Relaxed structures from a DFT study of Ti(OMe)4 adsorbed on bare cubic TaN(100), distorted

They can include metastable forms and reference structures, such as a clean host or a free molecule. Learned potentials proposed many of the starting structures, and made any amorphous part.

A slab (C4H12N48O4Ta48Ti), relaxed in r2SCAN+rVV10 with the first 32 atoms held:
117
Lattice="12.4087 0 0 0 12.4087 0 0 0 29" pbc="T T F"
N 0 0 5
N 3.102 0 5
N 6.204 0 5
N 9.306 0 5
Ta 1.551 1.551 5
Ta 4.653 1.551 5
Ta 7.755 1.551 5
Ta 10.858 1.551 5
N 0 3.102 5
N 3.102 3.102 5
N 6.204 3.102 5
N 9.306 3.102 5
Ta 1.551 4.653 5
Ta 4.653 4.653 5
Ta 7.755 4.653 5
Ta 10.858 4.653 5
N 0 6.204 5
N 3.102 6.204 5
N 6.204 6.204 5
N 9.306 6.204 5
Ta 1.551 7.755 5
Ta 4.653 7.755 5
Ta 7.755 7.755 5
Ta 10.858 7.755 5
N 0 9.306 5
N 3.102 9.306 5
N 6.204 9.306 5
N 9.306 9.306 5
Ta 1.551 10.858 5
Ta 4.653 10.858 5
Ta 7.755 10.858 5
Ta 10.858 10.858 5
N 4.572 1.378 7.098
N 10.854 1.371 7.144
N 1.6 1.748 7.108
N 7.774 1.712 7.139
Ta 9.463 3.095 7.112
N 1.59 4.488 7.099
N 7.78 4.462 7.131
N 4.694 4.848 7.063
N 10.86 4.821 7.126
Ta 9.155 6.199 7.117
N 4.683 7.553 7.065
N 10.853 7.59 7.124
N 1.597 7.918 7.098
N 7.793 7.939 7.139
Ta 9.463 9.32 7.111
N 1.598 10.662 7.107
N 7.765 10.693 7.137
N 4.58 11.025 7.098
N 10.861 11.039 7.144
Ta 9.165 12.405 7.117
Ta 0.147 0.003 7.167
Ta 2.869 0 7.152
Ta 6.281 0 7.212
Ta 3.3 3.142 7.194
Ta 6.054 3.104 7.206
Ta 12.321 3.097 7.22
Ta 0.159 6.206 7.185
Ta 2.956 6.199 7.183
Ta 6.418 6.204 7.198
Ta 3.304 9.266 7.193
Ta 6.057 9.29 7.219
Ta 12.321 9.311 7.22
Ta 4.772 1.432 9.213
Ta 7.625 1.429 9.239
Ta 1.446 1.639 9.227
Ta 10.989 1.651 9.238
Ta 10.993 4.541 9.22
Ta 1.419 4.573 9.222
Ta 1.414 7.835 9.217
Ta 10.985 7.866 9.224
Ta 1.446 10.765 9.227
Ta 10.991 10.756 9.239
Ta 4.777 10.97 9.22
Ta 7.631 10.996 9.235
N 9.334 3.096 9.349
Ta 4.617 4.522 9.269
N 3.045 6.207 9.338
N 6.012 6.202 9.289
N 9.401 6.208 9.321
Ta 4.616 7.883 9.273
N 9.308 0.005 9.358
Ta 7.738 4.778 9.363
Ta 7.714 7.667 9.362
N 9.33 9.316 9.351
N 3.065 12.405 9.363
N 3.093 3.028 9.461
N 6.251 3.075 9.467
N 12.395 6.204 9.54
N 6.258 9.344 9.488
N 3.092 9.377 9.459
N 12.388 12.407 9.545
N 0.009 3.095 9.932
N 0.005 9.311 9.933
N 6.191 0.002 9.975
Ti 6.289 6.198 11.236
O 4.811 4.762 11.367
O 4.806 7.629 11.372
O 7.701 4.792 11.462
O 7.685 7.619 11.46
H 9.42 3.857 12.105
H 3.078 6.724 12.078
H 8.583 9.374 12.058
H 5.64 3.047 12.185
H 3.857 3.139 12.201
H 9.434 5.641 12.21
H 3.127 8.507 12.183
C 4.781 3.714 12.318
C 8.818 4.743 12.332
C 3.719 7.591 12.279
C 7.745 8.729 12.34
H 6.815 9.305 12.289
H 4.806 4.128 13.333
H 4.091 7.526 13.308
H 8.475 4.679 13.369
H 7.901 8.376 13.364

A slab (C4H12N48O4Ta48Ti), relaxed in r2SCAN+rVV10 with the first 32 atoms held:
117
Lattice="12.4087 0 0 0 12.4087 0 0 0 29" pbc="T T F"
N 0 0 5
N 3.102 0 5
N 6.204 0 5
N 9.306 0 5
Ta 1.551 1.551 5
Ta 4.653 1.551 5
Ta 7.755 1.551 5
Ta 10.858 1.551 5
N 0 3.102 5
N 3.102 3.102 5
N 6.204 3.102 5
N 9.306 3.102 5
Ta 1.551 4.653 5
Ta 4.653 4.653 5
Ta 7.755 4.653 5
Ta 10.858 4.653 5
N 0 6.204 5
N 3.102 6.204 5
N 6.204 6.204 5
N 9.306 6.204 5
Ta 1.551 7.755 5
Ta 4.653 7.755 5
Ta 7.755 7.755 5
Ta 10.858 7.755 5
N 0 9.306 5
N 3.102 9.306 5
N 6.204 9.306 5
N 9.306 9.306 5
Ta 1.551 10.858 5
Ta 4.653 10.858 5
Ta 7.755 10.858 5
Ta 10.858 10.858 5
Ta 9.139 0.02 7.101
N 10.849 1.344 7.127
N 4.595 1.387 7.108
N 1.585 1.725 7.1
Ta 9.466 3.066 7.11
N 1.596 4.453 7.097
N 7.812 4.525 7.111
N 10.819 4.824 7.129
N 4.642 4.853 7.069
Ta 9.202 6.307 7.143
N 4.664 7.574 7.078
N 10.95 7.585 7.118
N 1.571 7.927 7.096
N 7.636 7.94 7.082
Ta 9.398 9.21 7.142
N 1.604 10.665 7.094
N 10.782 10.971 7.116
N 4.556 11.068 7.107
Ta 6.273 0.008 7.223
N 7.754 1.734 7.165
Ta 3.318 3.141 7.164
Ta 6.063 3.12 7.204
Ta 12.33 3.087 7.213
Ta 0.195 6.183 7.184
Ta 2.913 6.206 7.249
Ta 3.312 9.279 7.165
Ta 12.338 9.305 7.239
Ta 6.014 9.351 7.177
N 7.791 10.691 7.154
Ta 0.125 12.381 7.199
Ta 2.864 12.405 7.158
Ta 6.286 6.199 7.278
Ta 4.771 1.447 9.223
Ta 1.411 1.633 9.228
Ta 10.953 1.656 9.236
Ta 10.993 4.528 9.227
Ta 7.712 4.728 9.209
Ta 7.78 7.676 9.191
Ta 10.984 7.864 9.234
Ta 10.938 10.744 9.23
Ta 1.412 10.786 9.222
Ta 4.764 10.971 9.219
Ta 7.605 10.978 9.245
Ta 7.616 1.419 9.255
N 3.128 3.063 9.343
Ta 1.388 4.513 9.344
Ta 4.792 4.675 9.324
N 3.033 6.191 9.327
Ta 4.781 7.721 9.343
Ta 1.408 7.891 9.345
N 3.121 9.35 9.343
N 9.279 12.402 9.344
N 3.05 0.008 9.357
N 9.313 3.093 9.354
N 9.354 6.176 9.39
N 9.291 9.318 9.395
N 6.276 3.082 9.524
N 12.361 6.198 9.473
N 6.255 9.323 9.478
N 12.345 12.402 9.534
N 6.322 6.225 9.673
N 12.346 9.378 9.942
N 12.345 3.016 9.979
N 6.178 12.407 9.977
Ti 3.228 6.233 11.239
O 1.762 4.836 11.407
O 4.564 4.76 11.443
O 1.789 7.638 11.421
O 4.594 7.677 11.458
H 3.66 3.017 12.097
H 2.545 9.423 12.148
H 5.447 3.051 12.177
H 6.24 8.681 12.181
C 4.535 3.641 12.313
H 0.081 5.664 12.286
C 0.794 4.847 12.442
H 6.275 6.91 12.39
C 5.635 7.798 12.411
C 1.794 8.665 12.397
H 0.808 9.132 12.44
H 0.257 3.896 12.45
H 4.486 3.979 13.353
H 1.288 4.986 13.412
H 5.207 7.914 13.413
H 2.034 8.242 13.38

A slab (C4H12N48O4Ta48Ti), relaxed in r2SCAN+rVV10 with the first 32 atoms held:
117
Lattice="12.4087 0 0 0 12.4087 0 0 0 29" pbc="T T F"
N 0 0 5
N 3.102 0 5
N 6.204 0 5
N 9.306 0 5
Ta 1.551 1.551 5
Ta 4.653 1.551 5
Ta 7.755 1.551 5
Ta 10.858 1.551 5
N 0 3.102 5
N 3.102 3.102 5
N 6.204 3.102 5
N 9.306 3.102 5
Ta 1.551 4.653 5
Ta 4.653 4.653 5
Ta 7.755 4.653 5
Ta 10.858 4.653 5
N 0 6.204 5
N 3.102 6.204 5
N 6.204 6.204 5
N 9.306 6.204 5
Ta 1.551 7.755 5
Ta 4.653 7.755 5
Ta 7.755 7.755 5
Ta 10.858 7.755 5
N 0 9.306 5
N 3.102 9.306 5
N 6.204 9.306 5
N 9.306 9.306 5
Ta 1.551 10.858 5
Ta 4.653 10.858 5
Ta 7.755 10.858 5
Ta 10.858 10.858 5
N 4.638 1.345 7.107
N 10.96 1.409 7.124
N 1.586 1.722 7.112
N 7.659 1.709 7.076
Ta 9.4 2.988 7.138
Ta 3.31 3.089 7.146
N 1.606 4.462 7.1
N 7.765 4.472 7.13
N 10.797 4.759 7.135
N 4.581 4.853 7.104
Ta 2.879 6.206 7.141
Ta 9.139 6.208 7.107
N 4.593 7.592 7.112
N 10.841 7.56 7.142
N 1.57 7.943 7.114
Ta 9.451 9.307 7.113
N 1.569 10.639 7.103
N 7.797 10.757 7.114
N 10.851 11.024 7.117
N 4.643 11.065 7.096
Ta 2.896 12.391 7.144
Ta 9.217 0.11 7.163
Ta 6.032 3.108 7.203
Ta 0.126 6.177 7.201
Ta 6.281 6.213 7.217
N 7.752 7.941 7.151
Ta 3.3 9.335 7.151
Ta 6.071 9.334 7.208
Ta 0.17 12.387 7.192
Ta 6.339 0.002 7.301
Ta 12.327 3.095 7.265
Ta 12.279 9.301 7.259
Ta 4.729 1.548 9.205
Ta 1.434 1.645 9.223
Ta 10.966 4.53 9.244
Ta 1.443 4.595 9.223
Ta 4.758 4.754 9.222
Ta 7.618 4.789 9.229
Ta 7.628 7.638 9.247
Ta 4.777 7.676 9.225
Ta 1.472 7.762 9.208
Ta 10.953 7.839 9.224
Ta 1.474 10.801 9.198
Ta 4.703 10.816 9.195
Ta 7.651 1.505 9.322
N 9.276 3.137 9.338
N 9.291 6.205 9.346
N 9.298 9.266 9.318
Ta 10.985 10.718 9.326
Ta 7.646 10.95 9.333
N 9.388 12.395 9.317
N 3.056 0 9.351
Ta 10.974 1.664 9.363
N 3.132 3.12 9.382
N 3.07 6.202 9.386
N 3.138 9.269 9.404
N 6.206 3.14 9.53
N 0.022 12.403 9.455
N 12.365 6.191 9.557
N 6.243 9.309 9.574
N 6.065 12.38 9.652
N 0.097 9.247 9.761
N 0.071 3.157 9.912
N 6.176 6.207 9.947
O 10.636 1.305 11.367
O 7.89 1.404 11.385
O 10.653 10.887 11.391
Ti 9.125 12.221 11.411
H 8.827 3.104 12.107
H 10.251 8.985 12.106
H 12.39 0.588 12.206
H 7.043 3.09 12.209
C 7.947 2.481 12.302
C 11.591 1.312 12.412
H 11.909 9.584 12.377
C 10.855 9.868 12.358
H 12.029 2.309 12.508
O 8.334 11.537 12.894
H 6.348 11.997 13.165
H 8.009 2.081 13.319
H 10.541 10.229 13.338
H 6.757 10.272 13.258
H 11.106 1.038 13.355
C 7.105 11.281 13.506
H 7.201 11.36 14.595

A slab (C4H12N48O4Ta48Ti), relaxed in rev-vdW-DF2 with the first 32 atoms held:
117
Lattice="12.4534 0 0 0 12.4534 0 0 0 29.1044" pbc="T T F"
N 0 0 5.018
N 3.113 0 5.018
N 6.226 0 5.018
N 9.339 0 5.018
Ta 1.557 1.557 5.018
Ta 4.67 1.557 5.018
Ta 7.783 1.557 5.018
Ta 10.897 1.557 5.018
N 0 3.113 5.018
N 3.113 3.113 5.018
N 6.226 3.113 5.018
N 9.339 3.113 5.018
Ta 1.557 4.67 5.018
Ta 4.67 4.67 5.018
Ta 7.783 4.67 5.018
Ta 10.897 4.67 5.018
N 0 6.226 5.018
N 3.113 6.226 5.018
N 6.226 6.226 5.018
N 9.339 6.226 5.018
Ta 1.557 7.783 5.018
Ta 4.67 7.783 5.018
Ta 7.783 7.783 5.018
Ta 10.897 7.783 5.018
N 0 9.339 5.018
N 3.113 9.339 5.018
N 6.226 9.339 5.018
N 9.339 9.339 5.018
Ta 1.557 10.897 5.018
Ta 4.67 10.897 5.018
Ta 7.783 10.897 5.018
Ta 10.897 10.897 5.018
N 4.626 1.387 7.139
N 1.585 1.743 7.147
N 1.587 4.507 7.144
N 7.81 4.486 7.149
N 4.692 4.849 7.109
N 4.689 7.599 7.11
N 10.886 7.621 7.149
N 1.589 7.946 7.141
N 1.586 10.711 7.148
N 4.631 11.061 7.142
Ta 0.136 0.002 7.212
Ta 2.916 0.001 7.177
Ta 6.319 0 7.245
N 10.903 1.385 7.165
N 7.795 1.713 7.162
Ta 3.293 3.135 7.207
Ta 6.092 3.125 7.24
Ta 9.486 3.102 7.161
Ta 12.355 3.113 7.248
N 10.89 4.833 7.15
Ta 0.139 6.228 7.216
Ta 2.976 6.225 7.204
Ta 6.411 6.223 7.211
Ta 9.186 6.223 7.166
N 7.817 7.958 7.155
Ta 3.297 9.319 7.209
Ta 6.094 9.318 7.248
Ta 12.356 9.341 7.247
Ta 9.488 9.352 7.16
N 7.79 10.737 7.159
N 10.906 11.068 7.164
Ta 9.212 12.451 7.162
Ta 4.759 1.474 9.254
Ta 7.689 1.458 9.273
Ta 1.483 1.599 9.266
Ta 11.002 1.622 9.273
Ta 4.649 4.548 9.332
Ta 1.444 4.626 9.264
Ta 11.005 4.579 9.254
N 6.073 6.225 9.325
Ta 1.436 7.828 9.257
Ta 4.636 7.896 9.334
Ta 10.994 7.872 9.259
Ta 1.48 10.847 9.267
Ta 11.002 10.83 9.273
Ta 4.764 10.971 9.263
Ta 7.697 11.012 9.266
N 9.361 0.004 9.427
N 9.353 3.103 9.409
Ta 7.767 4.758 9.393
N 3.056 6.23 9.396
N 9.417 6.229 9.38
Ta 7.738 7.731 9.396
N 9.348 9.354 9.411
N 3.076 12.449 9.442
N 3.104 3.054 9.49
N 6.268 3.072 9.519
N 3.101 9.397 9.491
N 6.271 9.389 9.533
N 12.436 6.226 9.594
N 12.444 12.452 9.606
N 0.021 3.099 9.821
N 0.013 9.351 9.827
N 6.209 0.001 9.862
Ti 6.285 6.225 11.286
O 4.814 4.786 11.433
O 4.815 7.66 11.438
O 7.702 4.81 11.499
O 7.7 7.641 11.501
H 9.389 3.833 12.199
H 3.075 6.788 12.187
H 8.659 9.348 12.177
H 5.628 3.073 12.3
H 3.832 3.171 12.28
H 9.441 5.629 12.299
H 3.154 8.585 12.261
C 4.762 3.75 12.406
C 8.796 4.74 12.406
C 3.736 7.654 12.366
C 7.782 8.726 12.42
H 6.871 9.346 12.364
H 4.77 4.188 13.419
H 8.416 4.688 13.441
H 4.13 7.6 13.396
H 7.896 8.332 13.444

A slab (C4H12N48O4Ta48Ti), relaxed in vdW-DF2 with the first 32 atoms held:
117
Lattice="12.7711 0 0 0 12.7711 0 0 0 29.8468" pbc="T T F"
N 0 0 5.146
N 3.193 0 5.146
N 6.385 0 5.146
N 9.578 0 5.146
Ta 1.596 1.596 5.146
Ta 4.789 1.596 5.146
Ta 7.981 1.596 5.146
Ta 11.175 1.596 5.146
N 0 3.193 5.146
N 3.193 3.193 5.146
N 6.385 3.193 5.146
N 9.578 3.193 5.146
Ta 1.596 4.789 5.146
Ta 4.789 4.789 5.146
Ta 7.981 4.789 5.146
Ta 11.175 4.789 5.146
N 0 6.385 5.146
N 3.193 6.385 5.146
N 6.385 6.385 5.146
N 9.578 6.385 5.146
Ta 1.596 7.981 5.146
Ta 4.789 7.981 5.146
Ta 7.981 7.981 5.146
Ta 11.175 7.981 5.146
N 0 9.578 5.146
N 3.193 9.578 5.146
N 6.385 9.578 5.146
N 9.578 9.578 5.146
Ta 1.596 11.175 5.146
Ta 4.789 11.175 5.146
Ta 7.981 11.175 5.146
Ta 11.175 11.175 5.146
N 4.685 1.413 7.318
N 1.653 1.797 7.332
Ta 9.726 3.204 7.32
N 1.656 4.633 7.324
N 7.981 4.595 7.338
N 4.84 4.991 7.274
Ta 9.428 6.372 7.33
N 4.837 7.771 7.271
N 11.165 7.82 7.348
N 1.653 8.145 7.322
N 8.006 8.16 7.344
Ta 9.73 9.592 7.317
N 1.649 10.978 7.334
N 4.694 11.342 7.315
Ta 9.429 12.763 7.326
Ta 0.143 0.007 7.386
Ta 2.927 0 7.361
N 11.151 1.431 7.375
N 8.012 1.759 7.376
Ta 3.406 3.235 7.402
Ta 6.22 3.182 7.413
N 11.18 4.961 7.359
Ta 0.165 6.39 7.393
Ta 3.044 6.388 7.396
Ta 3.407 9.53 7.404
Ta 6.226 9.567 7.435
N 7.997 11.004 7.375
N 11.163 11.356 7.383
Ta 12.699 3.192 7.474
Ta 6.612 6.381 7.48
Ta 12.693 9.588 7.473
Ta 6.448 12.767 7.457
Ta 4.91 1.436 9.51
Ta 7.807 1.457 9.546
Ta 1.462 1.716 9.54
Ta 1.431 4.7 9.534
Ta 11.335 4.671 9.53
Ta 1.421 8.075 9.523
Ta 11.316 8.103 9.53
Ta 1.468 11.056 9.541
Ta 4.927 11.305 9.521
Ta 7.826 11.343 9.543
N 9.527 0.014 9.601
Ta 11.319 1.742 9.552
N 9.63 3.217 9.609
Ta 4.752 4.614 9.553
N 3.138 6.394 9.564
N 6.176 6.379 9.608
N 9.682 6.392 9.59
Ta 4.733 8.131 9.557
N 9.624 9.57 9.61
Ta 11.326 11.034 9.559
N 3.158 12.763 9.594
N 3.17 3.126 9.707
N 6.423 3.161 9.725
Ta 8.004 4.937 9.658
Ta 7.959 7.895 9.657
N 3.167 9.642 9.71
N 12.729 0.001 9.788
N 12.762 6.388 9.809
N 6.447 9.616 9.752
N 6.362 0 10.316
N 0.008 3.192 10.287
N 0.001 9.579 10.284
Ti 6.444 6.383 11.585
O 4.944 4.905 11.699
O 4.945 7.856 11.706
O 7.889 4.942 11.796
O 7.889 7.82 11.8
H 3.178 7.072 12.514
H 8.886 9.505 12.51
H 3.874 3.37 12.612
H 9.515 3.893 12.564
H 3.353 8.848 12.611
H 5.65 3.189 12.671
C 4.821 3.902 12.731
H 9.627 5.672 12.707
C 3.881 7.894 12.684
C 7.999 8.912 12.745
H 7.109 9.546 12.692
C 8.955 4.809 12.766
H 4.834 4.387 13.713
H 4.306 7.802 13.689
H 8.521 4.752 13.768
H 8.098 8.499 13.753
